Relaxed structures: Fm-3m Rh(100) on F-43m CuI(100)

5 cells of Rh(100) on 2 of CuI(100), with [031] along [001]; the film is strained by −0.2% and −0.2% in the plane and +0.3% along its normal. The learned potential PET-MAD placed the film on the substrate, for up to three pairs of terminations. DFT then relaxed up to 6 Å on each side of the interface, with the rest of the substrate held and the rest of the film rigid, and the same atoms of each slab alone.

The interface (Cu14I14Rh35), relaxed in r2SCAN+rVV10:
63
Lattice="4.2321 4.2321 0 -4.2321 4.2321 0 0 0 48" pbc="T T F"
I -0.016 2.108 7.223
Cu -0.004 0.801 9.326
Cu -0.004 3.424 9.322
I -2.119 4.234 10.543
I 2.111 4.23 10.544
Cu -2.106 6.347 12.05
Cu 2.11 6.347 12.046
I 0 2.116 13.549
I 0 6.348 13.549
Cu 0 0 15.045
Cu 0 4.232 15.045
I -2.116 4.232 16.542
I 2.116 4.232 16.542
Cu -2.116 2.116 18.038
Cu 2.116 2.116 18.038
I 0 2.116 19.534
I 0 6.348 19.534
Cu 0 0 21.03
Cu 0 4.232 21.03
I -2.116 4.232 22.527
I 2.116 4.232 22.527
Cu -2.064 2.14 24.046
Cu 2.12 2.126 24.015
I 0.044 2.017 25.51
I -0.013 6.237 25.472
Cu 0.651 3.359 27.682
I -2.127 4.099 27.717
Cu -1.153 6.923 27.716
Rh 1.353 1.682 29.518
Rh -1.181 2.45 29.539
Rh 2.212 4.21 29.54
Rh -0.294 5.041 29.509
Rh 0.47 7.573 29.569
Rh -0.345 0.824 31.395
Rh 0.522 3.337 31.39
Rh -2.029 4.2 31.395
Rh 1.343 5.869 31.387
Rh -1.173 6.737 31.401
Rh 1.356 1.653 33.292
Rh -1.176 2.506 33.282
Rh 2.202 4.196 33.283
Rh -0.337 5.049 33.285
Rh 0.518 7.58 33.289
Rh -0.333 0.811 35.187
Rh 0.513 3.35 35.187
Rh -2.026 4.197 35.187
Rh 1.36 5.889 35.187
Rh -1.18 6.736 35.187
Rh 1.36 1.657 37.084
Rh -1.18 2.503 37.084
Rh 2.206 4.196 37.084
Rh -0.333 5.042 37.084
Rh 0.513 7.582 37.084
Rh -0.333 0.808 38.981
Rh 0.514 3.347 38.981
Rh -2.026 4.194 38.981
Rh 1.36 5.887 38.981
Rh -1.179 6.733 38.981
Rh 1.362 1.654 40.795
Rh -1.177 2.5 40.795
Rh 2.209 4.193 40.795
Rh -0.331 5.04 40.795
Rh 0.516 7.579 40.795

The strained slab of Fm-3m Rh(100) alone (Rh35), relaxed in r2SCAN+rVV10:
35
Lattice="4.2321 4.2321 0 -4.2321 4.2321 0 0 0 25.6" pbc="T T F"
Rh 1.361 1.662 7.192
Rh -1.178 2.507 7.192
Rh 2.209 4.201 7.192
Rh -0.33 5.047 7.192
Rh 0.515 7.586 7.192
Rh -0.333 0.815 9.008
Rh 0.513 3.355 9.006
Rh -2.026 4.201 9.005
Rh 1.36 5.894 9.007
Rh -1.18 6.74 9.006
Rh 1.36 1.664 10.903
Rh -1.18 2.51 10.904
Rh 2.205 4.203 10.904
Rh -0.334 5.049 10.904
Rh 0.513 7.589 10.904
Rh -0.333 0.818 12.8
Rh 0.513 3.358 12.8
Rh -2.026 4.204 12.8
Rh 1.359 5.897 12.8
Rh -1.18 6.743 12.8
Rh 1.359 1.664 14.697
Rh -1.18 2.511 14.697
Rh 2.206 4.204 14.697
Rh -0.333 5.05 14.697
Rh 0.513 7.589 14.697
Rh -0.333 0.816 16.594
Rh 0.513 3.355 16.594
Rh -2.026 4.201 16.594
Rh 1.36 5.894 16.594
Rh -1.18 6.741 16.594
Rh 1.362 1.661 18.408
Rh -1.177 2.508 18.408
Rh 2.209 4.201 18.408
Rh -0.331 5.047 18.408
Rh 0.516 7.587 18.408

The interface (Cu14I14Rh35), relaxed in r2SCAN+rVV10:
63
Lattice="4.2321 4.2321 0 -4.2321 4.2321 0 0 0 44.8" pbc="T T F"
I -0.122 2.044 6.545
I 0.113 6.284 6.557
Cu 2.108 2.865 7.354
Cu 0.019 4.155 8.04
Cu -0.026 8.394 8.046
I -2.119 4.219 9.645
I 2.112 4.225 9.701
Cu -2.116 2.116 11.169
Cu 2.116 2.116 11.169
I 0 2.116 12.665
I 0 6.348 12.665
Cu 0 0 14.162
Cu 0 4.232 14.162
I -2.116 4.232 15.658
I 2.116 4.232 15.658
Cu -2.116 2.116 17.154
Cu 2.116 2.116 17.154
I 0 2.116 18.651
I 0 6.348 18.651
Cu 0 0 20.147
Cu 0 4.232 20.147
I 2.118 4.171 21.615
I -2.114 4.353 21.64
Cu -2.056 2.153 22.924
Cu 2.046 2.256 23.429
I 0.12 6.315 24.474
I -0.163 1.917 24.648
Cu 1.537 4.041 25.282
Rh -0.199 3.264 27.024
Rh 3.225 4.916 27.002
Rh 0.676 5.807 27.006
Rh 2.37 2.387 27.052
Rh -2.702 4.103 27.067
Rh 0.688 1.56 28.885
Rh -1.867 2.4 28.883
Rh 1.533 4.107 28.871
Rh -1.012 4.926 28.881
Rh -0.175 7.483 28.888
Rh 2.379 2.408 30.78
Rh -0.159 3.245 30.774
Rh -2.709 4.092 30.764
Rh 3.215 4.952 30.77
Rh 0.674 5.779 30.769
Rh 0.68 1.556 32.675
Rh -1.859 2.403 32.675
Rh 1.527 4.096 32.675
Rh -1.012 4.942 32.675
Rh -0.166 7.481 32.675
Rh 2.373 2.402 34.573
Rh -0.166 3.249 34.573
Rh -2.705 4.095 34.573
Rh 3.22 4.941 34.573
Rh 0.68 5.788 34.573
Rh 0.681 1.554 36.47
Rh -1.859 2.4 36.47
Rh 1.527 4.093 36.47
Rh -1.012 4.939 36.47
Rh -0.166 7.479 36.47
Rh 2.376 2.4 38.284
Rh -0.163 3.246 38.284
Rh -2.703 4.092 38.284
Rh 3.222 4.939 38.284
Rh 0.683 5.785 38.284
